Relaxed structures from a DFT study of the aqueous equilibrium [Fe(C3H4N2)(H2O)5]²⁺ ⇌ [Fe(C3H4N2)(OH)(H2O)4]⁺ + H⁺; ligand, in any protonation state: pyrazole

They can include metastable forms and fragments. Learned potentials proposed many of the starting structures.

A dissolved species (3 C, 1 Fe, 14 H, 2 N and 5 O atoms, charge +2, quintet), relaxed in B3LYP-D4 in a continuum of water:
25
pbc="F F F"
Fe 0.67 -0.513 0.297
C -2.896 1.604 -0.577
C -2.325 1.811 -1.83
C -1.081 1.16 -1.769
N -0.905 0.597 -0.566
N -2.016 0.879 0.14
H -3.847 1.915 -0.152
H -2.753 2.357 -2.667
H -0.309 1.07 -2.532
O -0.574 -0.629 2.165
O 1.552 1.252 1.155
O 1.907 -0.451 -1.48
O 2.217 -1.684 1.241
O -0.25 -2.374 -0.263
H 3.13 -1.611 0.92
H -0.198 -0.157 2.926
H 2.849 -0.664 -1.38
H 2.508 1.227 1.324
H -0.712 -2.39 -1.117
H 1.392 2.082 0.676
H -0.75 -1.528 2.485
H 1.875 0.342 -2.039
H 2.277 -1.679 2.21
H -2.092 0.536 1.098
H 0.331 -3.152 -0.263

A dissolved species (3 C, 1 Fe, 12 H, 2 N and 4 O atoms, charge +2, quintet), relaxed in B3LYP-D4 in a continuum of water:
22
pbc="F F F"
Fe 0.269 -0.859 -0.339
C -1.128 1.131 1.618
C -1.285 2.512 1.817
C -0.574 3.106 0.778
N -0.047 2.113 0.039
N -0.371 0.902 0.533
H -1.519 0.296 2.196
H -1.839 3.011 2.607
H -0.407 4.149 0.514
O -0.891 -1.55 -1.925
O 1.429 0.292 -1.749
O 2.005 -1.882 0.169
O -0.85 -2.124 0.963
H 0.531 2.175 -0.799
H -1.46 -2.333 -1.846
H -0.586 -1.515 -2.846
H 2.372 0.448 -1.578
H 1.358 0.085 -2.695
H 1.95 -2.776 0.546
H 2.757 -1.885 -0.447
H -0.504 -2.345 1.842
H -1.212 -2.951 0.603

A dissolved species (3 C, 1 Fe, 16 H, 2 N and 6 O atoms, charge +2, quintet), relaxed in B3LYP-D4 in a continuum of water:
28
pbc="F F F"
Fe 0.801 -0.161 -0.055
C -3.167 0.871 1
C -3.293 1.213 -0.344
C -2.035 0.93 -0.906
N -1.204 0.449 0.03
N -1.909 0.421 1.175
H -3.869 0.915 1.83
H -4.172 1.611 -0.844
H -1.691 1.049 -1.931
O 0.158 -2.351 0.202
O 2.77 -0.999 -0.191
O 0.476 -0.717 2.277
O 1.575 1.556 1.127
O 1.364 1.519 -1.546
O 0.55 -0.927 -2.24
H -1.451 0.085 2.024
H 0.756 -2.971 -0.245
H -0.719 -2.537 -0.169
H 3.381 -0.583 -0.821
H 3.269 -1.09 0.636
H 1.14 -0.557 2.966
H 0.408 -1.682 2.195
H 2.028 1.36 1.962
H 2.188 2.117 0.627
H 0.795 2.303 -1.491
H 1.113 1.079 -2.376
H -0.358 -1.2 -2.448
H 1.096 -1.703 -2.442

A dissolved species (3 C, 1 Fe, 14 H, 2 N and 5 O atoms, charge +2, quintet), relaxed in B3LYP-D4 in a continuum of water:
25
pbc="F F F"
Fe 0.204 0.872 0.073
C -1.154 -3.084 -0.645
C -0.77 -3.32 0.672
C -0.268 -2.088 1.126
N -0.34 -1.167 0.155
N -0.881 -1.792 -0.908
H -1.594 -3.732 -1.401
H -0.844 -4.254 1.223
H 0.137 -1.823 2.101
O -1.846 1.478 0.339
O 0.71 2.968 -0.058
O -0.234 0.815 -2.111
O 2.267 0.427 -0.373
O 0.594 0.986 2.203
H -1.022 -1.271 -1.773
H -1.983 2.417 0.546
H -2.369 0.987 0.993
H 0.838 3.344 -0.944
H 1.449 3.301 0.476
H -0.693 1.592 -2.469
H 0.537 0.686 -2.688
H 2.722 1.021 -0.991
H 2.45 -0.473 -0.689
H 1.144 0.288 2.594
H 0.947 1.821 2.55

A dissolved species with 12 outer waters (3 C, 1 Fe, 38 H, 2 N and 17 O atoms, charge +2, quintet), relaxed in B3LYP-D4 in a continuum of water:
61
pbc="F F F"
Fe -0.002 -0.258 -0.524
C -3.522 2.044 -1.098
C -2.843 2.62 -2.167
C -1.595 1.97 -2.193
N -1.52 1.065 -1.211
N -2.696 1.123 -0.561
H -4.514 2.218 -0.687
H -3.202 3.401 -2.832
H -0.753 2.114 -2.866
O -1.318 -0.728 1.154
O 0.935 1.302 0.655
O 1.323 0.317 -2.196
O 1.558 -1.647 0.215
O -0.878 -1.899 -1.619
H 2.289 -1.687 -0.449
H -0.979 -0.423 2.036
H 2.162 -0.201 -2.14
H 1.529 0.95 1.36
H -0.613 -1.872 -2.567
H 1.472 1.879 0.058
H -1.537 -1.678 1.295
H 1.568 1.264 -2.088
H 1.157 -2.551 0.227
H -2.835 0.51 0.245
H -0.567 -2.755 -1.248
O 2.236 -0.253 2.461
H 2.148 -0.927 1.745
H 3.156 -0.28 2.764
O 1.919 2.864 -1.329
H 1.283 3.612 -1.177
H 2.803 3.259 -1.361
O 0.078 -3.913 -0.002
H -0.595 -3.875 0.723
H 0.349 -4.838 -0.088
O -0.974 2.499 4.138
H -0.94 2.857 3.219
H -0.323 3.017 4.636
O -0.283 -0.093 3.58
H -0.496 0.833 3.857
H 0.67 -0.101 3.341
O 2.296 -3.113 -3.819
H 1.94 -3.95 -3.482
H 1.506 -2.555 -4.008
O 0.032 4.72 -0.71
H -0.343 4.28 0.089
H 0.384 5.565 -0.391
O 3.297 -1.528 -1.869
H 3.04 -2.176 -2.577
H 4.262 -1.453 -1.891
O 0.193 -1.336 -4.079
H 0.561 -0.54 -3.633
H -0.253 -1.026 -4.881
O -1.024 -2.616 4.362
H -1.712 -2.604 5.044
H -0.801 -1.668 4.197
O -1.784 -3.36 1.871
H -1.567 -3.183 2.825
H -2.68 -3.728 1.857
O -0.902 3.185 1.441
H -1.787 2.907 1.159
H -0.304 2.44 1.186

A dissolved species (3 C, 1 Fe, 13 H, 2 N and 5 O atoms, charge +1, quintet), relaxed in B3LYP-D4 in a continuum of water:
24
pbc="F F F"
Fe -0.883 0.465 0.156
C 3.068 -0.408 -1.118
C 2.919 -1.69 -0.599
C 1.613 -1.712 -0.064
N 1.017 -0.529 -0.246
N 1.91 0.245 -0.883
H 3.897 0.078 -1.628
H 3.65 -2.494 -0.607
H 1.085 -2.52 0.438
O -1.859 -0.577 -1.559
O -2.888 1.274 0.673
O -0.217 2.023 -0.851
O -1.55 -1.355 1.238
O -0.225 1.071 2.198
H -0.961 -1.641 1.954
H -2.884 2.038 1.272
H 0.727 1.245 2.271
H -2.639 -0.139 -1.934
H -0.386 2.883 -0.443
H -1.655 -2.134 0.668
H 1.606 1.199 -1.111
H -3.421 1.554 -0.088
H -0.656 1.855 2.575
H -1.267 -0.73 -2.313

A dissolved species (3 C, 1 Fe, 11 H, 2 N and 4 O atoms, charge +1, quintet), relaxed in B3LYP-D4 in a continuum of water:
21
pbc="F F F"
Fe -0.71 0.242 -1.007
C 2.038 0.147 2.221
C 2.668 -0.85 1.483
C 1.881 -0.992 0.327
N 0.845 -0.14 0.357
N 0.962 0.54 1.514
H 2.274 0.598 3.183
H 3.57 -1.397 1.746
H 2.013 -1.663 -0.52
O -0.55 1.189 -2.658
O -0.479 -1.741 -1.97
O -1.206 2.003 0.323
O -2.527 -0.539 -0.213
H 0.27 1.255 1.741
H -0.672 2.148 -2.601
H -1.308 -2.178 -2.223
H 0.046 -2.43 -1.533
H -0.774 2.833 0.063
H -2.15 2.218 0.388
H -3.252 0.064 0.017
H -2.937 -1.309 -0.639

A dissolved species (3 C, 1 Fe, 9 H, 2 N and 3 O atoms, charge +1, quintet), relaxed in B3LYP-D4 in a continuum of water:
18
pbc="F F F"
Fe 0.687 -0.64 -1.064
C -1.547 0.772 2.215
C -2.548 -0.03 1.675
C -1.969 -0.611 0.536
N -0.701 -0.193 0.392
N -0.467 0.646 1.421
H -1.524 1.412 3.095
H -3.556 -0.173 2.056
H -2.398 -1.305 -0.185
O 0.989 -2.313 -1.865
O 2.33 0.073 0.094
O 0.798 1.079 -2.276
H 1.696 -2.356 -2.525
H 0.32 1.103 -3.12
H 2.67 -0.466 0.826
H 0.446 1.087 1.525
H 1.667 1.477 -2.445
H 3.109 0.437 -0.357

A dissolved species (3 C, 1 Fe, 13 H, 2 N and 5 O atoms, charge +1, quintet), relaxed in B3LYP-D4 in a continuum of water:
24
pbc="F F F"
Fe -0.807 0.463 0.185
C 3.076 -0.506 -1.216
C 3.02 -1.682 -0.474
C 1.755 -1.653 0.15
N 1.094 -0.542 -0.19
N 1.907 0.137 -1.015
H 3.847 -0.089 -1.86
H 3.786 -2.45 -0.395
H 1.299 -2.378 0.822
O -1.818 -0.681 -1.444
O -2.805 1.305 0.709
O -0.16 1.98 -0.894
O -1.407 -1.299 1.387
O -0.104 1.207 2.162
H -2.127 -1.823 1.001
H -2.783 2.187 1.115
H 0.859 1.305 2.228
H -1.238 -0.898 -2.191
H -0.767 2.3 -1.575
H -1.687 -1.104 2.295
H 1.549 1.034 -1.368
H -3.425 1.385 -0.033
H -0.466 2.064 2.44
H -2.599 -0.264 -1.842

A dissolved species (3 C, 1 Fe, 13 H, 2 N and 5 O atoms, charge +1, quintet), relaxed in B3LYP-D4 in a continuum of water:
24
pbc="F F F"
Fe 0.521 0.495 -0.51
C -2.112 -0.353 1.05
C -2.502 -1.391 1.9
C -1.343 -2.182 2.019
N -0.345 -1.651 1.296
N -0.818 -0.524 0.699
H -2.681 0.499 0.676
H -3.475 -1.552 2.361
H -1.19 -3.099 2.589
O -0.002 -0.569 -2.339
O 1.243 1.713 1.153
O -0.871 2.102 -1.035
O 2.047 1.511 -1.683
O 1.901 -1.164 0.037
H -0.5 -1.388 -2.182
H 0.738 -0.825 -2.913
H 2.146 2.056 1.05
H 1.23 1.271 2.017
H -1.788 1.831 -1.201
H -0.637 2.688 -1.772
H 1.762 2.067 -2.426
H 2.781 0.976 -2.026
H 1.233 -1.597 0.66
H 2.663 -0.913 0.581

A dissolved species (3 C, 1 Fe, 11 H, 2 N and 4 O atoms, charge +1, quintet), relaxed in B3LYP-D4 in a continuum of water:
21
pbc="F F F"
Fe -0.336 0.696 0.493
C 0.558 -2.905 -1.218
C 1.251 -2.178 -2.207
C 1.092 -0.848 -1.821
N 0.355 -0.803 -0.685
N 0.028 -2.072 -0.314
H 0.423 -3.983 -1.124
H 1.787 -2.565 -3.072
H 1.457 0.068 -2.284
O 0.794 1.345 2.136
O -1.22 -0.935 1.69
O -2.235 1.567 0.397
O 0.46 2.345 -0.634
H 1.193 2.23 2.169
H -0.028 2.672 -1.406
H -0.848 -1.666 1.1
H -2.904 1.311 1.053
H 0.544 1.119 3.046
H -2.32 2.527 0.276
H -0.815 -1.062 2.562
H 0.763 3.136 -0.158

A dissolved species (3 C, 1 Fe, 13 H, 2 N and 5 O atoms, charge +1, quintet), relaxed in B3LYP-D4 in a continuum of water:
24
pbc="F F F"
Fe 0.56 0.245 0.626
C -1.857 -0.355 -2.664
C -2.47 -1.4 -1.946
C -1.799 -1.401 -0.72
N -0.862 -0.426 -0.722
N -0.899 0.218 -1.92
H -2.065 0.002 -3.673
H -3.276 -2.055 -2.271
H -1.936 -2.039 0.153
O -0.011 -1.142 2.221
O 2.045 1.095 1.975
O 2.135 -1.122 -0.008
O 1.116 1.63 -1.021
O -0.799 1.726 1.487
H 3.012 -0.726 -0.142
H 0.37 1.314 -1.626
H -1.419 2.124 0.855
H 2.471 0.504 2.616
H 0.551 -1.192 3.011
H -0.355 2.473 1.921
H 0.955 2.57 -0.85
H 1.935 -1.591 -0.834
H -0.166 -2.061 1.954
H 2.766 1.609 1.577

A dissolved species (3 C, 1 Fe, 13 H, 2 N and 5 O atoms, charge +1, quintet), relaxed in B3LYP-D4 in a continuum of water:
24
pbc="F F F"
Fe 1.002 0.594 -0.178
C -2.802 -1.3 0.417
C -2.057 -2.455 0.626
C -0.717 -2.051 0.473
N -0.654 -0.743 0.192
N -1.925 -0.309 0.163
H -3.874 -1.113 0.431
H -2.431 -3.45 0.856
H 0.196 -2.636 0.551
O -0.657 2.149 -0.412
O 2.43 1.869 -0.522
O 1.006 0.878 2.088
O 0.778 -0.034 -2.362
O 2.395 -1.11 0.099
H 3.024 -1.016 0.831
H 0.116 0.939 2.47
H -0.621 2.882 0.223
H 2.138 2.776 -0.692
H -0.144 -0.09 -2.661
H -2.097 0.678 -0.037
H 2.935 -1.333 -0.675
H 1.452 1.694 2.366
H -0.687 2.571 -1.285
H 1.193 0.608 -2.96

A dissolved species with 12 outer waters (3 C, 1 Fe, 37 H, 2 N and 17 O atoms, charge +1, quintet), relaxed in B3LYP-D4 in a continuum of water:
60
pbc="F F F"
Fe -0.279 -0.25 0.499
C 3.899 -0.606 -0.533
C 3.591 -1.951 -0.721
C 2.216 -2.045 -0.422
N 1.728 -0.848 -0.079
N 2.762 0.008 -0.15
H 4.828 -0.052 -0.648
H 4.264 -2.749 -1.022
H 1.565 -2.916 -0.437
O -1.158 -1.542 -1.176
O -2.372 0.265 1.086
O -0.116 1.347 -0.736
O -0.405 -2.089 1.726
O 0.303 0.644 2.41
H -0.589 -2.882 1.162
H -2.442 1.248 1.231
H 1.23 0.442 2.689
H -0.776 -1.126 -1.989
H -0.904 1.91 -0.805
H -1.167 -2.007 2.352
H 2.611 1.014 0.023
H -2.975 0.058 0.337
H 0.229 1.625 2.423
H -2.119 -1.331 -1.221
O -0.131 0.13 -3.057
H -0.01 0.664 -2.209
H 0.767 -0.13 -3.36
O -2.463 2.95 1.318
H -2.479 3.111 0.349
H -1.553 3.189 1.602
O -2.632 -1.492 3.168
H -2.453 -1.069 4.022
H -2.674 -0.753 2.515
O 1.85 2.737 0.124
H 1.048 2.249 -0.292
H 2.165 3.365 -0.543
O -0.783 -4.03 -0.16
H -1.62 -4.517 -0.142
H -0.956 -3.235 -0.719
O 2.818 -0.091 3.215
H 2.626 -1.059 3.125
H 3.465 0.1 2.518
O -2.482 3.184 -1.461
H -2.012 3.909 -1.897
H -2.584 2.485 -2.148
O -3.688 -0.466 -1.227
H -4.54 -0.895 -1.396
H -3.488 0.094 -2.016
O -2.694 1.084 -3.25
H -3.089 1.204 -4.127
H -1.787 0.725 -3.4
O 2.422 -0.758 -3.769
H 2.788 -1.221 -2.996
H 3.059 -0.048 -3.945
O 2.003 -2.685 2.959
H 2.521 -3.145 2.281
H 1.136 -2.499 2.525
O 0.171 3.388 2.142
H 0.491 4.008 2.814
H 0.868 3.346 1.438
